Relaxed structures: P-3m1 MgI2(01-11) on P4/mmm K2PtCl4(111)

2 cells of MgI2(01-11) on 1 of K2PtCl4(111), with [2-1-10] along [01-1]; the film is strained by +0.6% and −3.0% in the plane and +1.0% along its normal. The learned potential PET-MAD placed the film on the substrate, for up to three pairs of terminations. DFT then relaxed up to 6 Å on each side of the interface, with the rest of the substrate held and the rest of the film rigid, and the same atoms of each slab alone.

The interface (24 Cl, 24 I, 12 K, 12 Mg and 6 Pt atoms), relaxed in r2SCAN+rVV10:
78
Lattice="8.063 0 0 -2.033 7.8024 0 0 0 51.2" pbc="T T F"
Cl 6.69 1.055 6.876
Cl 1.508 1.761 8.278
Cl 4.701 5.896 8.285
Pt -1.961 7.745 8.293
K 4.214 0.005 8.352
K 7.082 3.722 8.353
Cl -0.469 6.593 9.654
Cl 4.654 2.632 10.021
K 2.05 1.492 11.438
K 5.1 5.441 11.441
Pt 6.088 1.526 11.464
Cl -0.552 3.355 11.459
Cl 2.643 7.49 11.459
Cl 7.514 0.424 12.916
Cl 2.651 4.183 13.107
Cl 2.651 1.258 14.576
K 0.035 3.089 14.576
Pt 4.066 3.089 14.576
Cl 5.481 4.92 14.576
K 3.05 6.99 14.576
Cl 5.481 1.995 16.045
Cl 0.618 5.754 16.236
K 3.05 0.759 17.705
Cl 0.618 2.829 17.705
Pt 2.033 4.66 17.705
K 6.064 4.66 17.705
Cl 3.448 6.491 17.705
Cl 3.448 3.566 19.174
Cl -1.415 7.325 19.365
Cl 3.462 0.258 20.788
K 0.988 2.363 20.793
Pt -0.004 6.245 20.848
Cl 6.632 4.425 20.901
K 4.04 6.23 20.875
Cl 1.405 5.163 22.324
Cl 6.607 1.152 22.511
Cl 1.46 1.86 23.776
Pt 0.04 0.035 23.869
K 4.029 0.078 23.877
Cl 4.617 6.039 24.028
K -0.998 3.864 24.141
Cl -0.477 6.726 25.218
I 3.697 1.642 27.089
I -0.422 1.738 27.282
Mg -0.442 7.575 27.609
I 1.64 5.516 27.935
I 5.564 5.513 28.014
Mg 3.637 7.667 27.981
I 1.62 0.103 30.568
I 5.629 0.133 30.762
Mg 1.576 5.845 30.907
Mg 5.638 5.85 30.922
I -0.419 3.799 31.179
I 3.603 3.813 31.185
I 1.592 6.2 33.835
I 5.623 6.2 33.835
Mg -0.424 4.161 34.123
Mg 3.608 4.161 34.123
I 1.592 2.121 34.409
I 5.623 2.121 34.409
I -0.42 4.52 37.053
I 3.611 4.52 37.053
Mg 1.596 2.481 37.341
Mg 5.627 2.481 37.341
I 3.611 0.441 37.627
I 7.643 0.441 37.627
I 1.598 2.825 40.277
I 5.63 2.825 40.277
Mg 3.613 0.791 40.557
Mg 7.645 0.791 40.557
I -0.434 6.503 40.699
I 3.597 6.503 40.699
I 3.611 1.057 43.473
I 7.643 1.057 43.473
Mg -0.434 6.709 43.528
Mg 3.597 6.709 43.528
I 1.585 4.979 44.338
I 5.616 4.979 44.338

The strained slab of P-3m1 MgI2(01-11) alone (24 I and 12 Mg atoms), relaxed in r2SCAN+rVV10:
36
Lattice="8.063 0 0 -2.033 7.8024 0 0 0 30.24" pbc="T T F"
I -0.415 1.681 6.51
I 3.618 1.683 6.509
Mg -0.434 7.757 7.323
Mg 3.598 7.755 7.327
I 1.588 5.606 7.387
I 5.622 5.605 7.384
I 1.608 0.155 10.155
I 5.637 0.156 10.156
Mg 1.59 5.868 10.297
Mg 5.62 5.869 10.296
I -0.425 3.834 10.583
I 3.606 3.83 10.583
I 1.591 6.209 13.229
I 5.623 6.209 13.229
Mg -0.424 4.17 13.516
Mg 3.608 4.17 13.516
I 1.592 2.13 13.803
I 5.623 2.13 13.803
I -0.421 4.529 16.447
I 3.611 4.529 16.447
Mg 1.596 2.49 16.735
Mg 5.627 2.49 16.735
I 3.611 0.45 17.021
I 7.643 0.45 17.021
I 1.598 2.834 19.67
I 5.63 2.834 19.67
Mg 3.613 0.8 19.951
Mg 7.645 0.8 19.951
I -0.434 6.513 20.093
I 3.597 6.513 20.093
I 3.611 1.066 22.867
I 7.643 1.066 22.867
Mg -0.434 6.718 22.922
Mg 3.597 6.718 22.922
I 1.585 4.988 23.731
I 5.616 4.988 23.731
